Relaxed crystal structures

RhPtAlSi (P21), relaxed in r2SCAN:
{"group": "P2_1", "cell": {"a": 4.775, "b": 4.779, "c": 4.794, "beta": 89.34}, "sites": [["Rh", "2a", 0.1609, 0.143, 0.9088], ["Pt", "2a", 0.3517, 0.8395, 0.3958], ["Al", "2a", 0.8502, 0.8378, 0.5958], ["Si", "2a", 0.6719, 0.1487, 0.0924]]}

La2AlSi (Amm2), relaxed in PBEsol:
{"group": "Amm2", "cell": {"a": 4.082, "b": 4.497, "c": 11.481}, "sites": [["La", "2a", 0, 0, 0.14], ["La", "2b", 0.5, 0, 0.8513], ["Al", "2a", 0, 0, 0.4332], ["Si", "2b", 0.5, 0, 0.5657]]}

La3Al2Si2 (Immm), relaxed in r2SCAN:
{"group": "Immm", "cell": {"a": 4.534, "b": 19.185, "c": 4.153}, "sites": [["La", "2c", 0.5, 0.5, 0], ["La", "4g", 0, 0.1878, 0], ["Si", "4g", 0, 0.3605, 0], ["Al", "4h", 0, 0.4333, 0.5]]}

La3Al2Si2 (Immm), relaxed in PBEsol:
{"group": "Immm", "cell": {"a": 4.432, "b": 19.012, "c": 4.104}, "sites": [["La", "2c", 0.5, 0.5, 0], ["La", "4g", 0, 0.1882, 0], ["Si", "4g", 0, 0.3589, 0], ["Al", "4h", 0, 0.4331, 0.5]]}

La2AlSi2 (Immm), relaxed in PBEsol:
{"group": "Immm", "cell": {"a": 4.202, "b": 5.736, "c": 9.415}, "sites": [["Al", "2a", 0, 0, 0], ["La", "4j", 0.5, 0, 0.2904], ["Si", "4h", 0, 0.2112, 0.5]]}

La2RuAlSi (Imm2), relaxed in r2SCAN:
{"group": "Imm2", "cell": {"a": 4.319, "b": 9.435, "c": 5.485}, "sites": [["Al", "2a", 0, 0, 0], ["La", "4d", 0, 0.7989, 0.493], ["Si", "2b", 0, 0.5, 0.2347], ["Ru", "2b", 0, 0.5, 0.7479]]}

Th3Al3Si (Imm2), relaxed in PBEsol:
{"group": "Imm2", "cell": {"a": 4.241, "b": 4.177, "c": 18.896}, "sites": [["Th", "2b", 0, 0.5, 0], ["Th", "2a", 0, 0, 0.1948], ["Th", "2a", 0, 0, 0.8153], ["Si", "2a", 0, 0, 0.3615], ["Al", "2a", 0, 0, 0.6452], ["Al", "2b", 0, 0.5, 0.4361], ["Al", "2b", 0, 0.5, 0.5684]]}

LaAl2Si2 (P-3m1), relaxed in PBEsol:
{"group": "P-3m1", "cell": {"a": 4.209, "c": 6.926}, "sites": [["La", "1a", 0, 0, 0], ["Al", "2d", "1/3", "2/3", 0.6372], ["Si", "2d", "1/3", "2/3", 0.2705]]}

Th3Al3Si (Imm2), relaxed in r2SCAN:
{"group": "Imm2", "cell": {"a": 4.359, "b": 4.181, "c": 19.013}, "sites": [["Th", "2b", 0, 0.5, 0], ["Th", "2a", 0, 0, 0.1915], ["Th", "2a", 0, 0, 0.8151], ["Si", "2a", 0, 0, 0.3601], ["Al", "2a", 0, 0, 0.644], ["Al", "2b", 0, 0.5, 0.4349], ["Al", "2b", 0, 0.5, 0.567]]}
